Relaxed surfaces of Nb3S2 (I4/mmm)

Miller indices refer to the conventional cell with roughly a = 3.3 Å, c = 15.4 Å. A slab's termination, or an adsorbate's site, needn't be the most stable one. Unless it was free, the lattice is the bulk crystal's, which may come from another functional.

A (001) slab (6 Nb and 4 S atoms), relaxed in r2SCAN+rVV10:
10
Lattice="3.3403 0 0 0 3.3403 0 0 0 27.735" pbc="T T F"
S 0 0 7.34
Nb 1.67 1.67 8.352
Nb 0 0 9.966
Nb 1.67 1.67 11.607
S 0 0 12.585
S 1.67 1.67 15.15
Nb 0 0 16.128
Nb 1.67 1.67 17.769
Nb 0 0 19.383
S 1.67 1.67 20.395
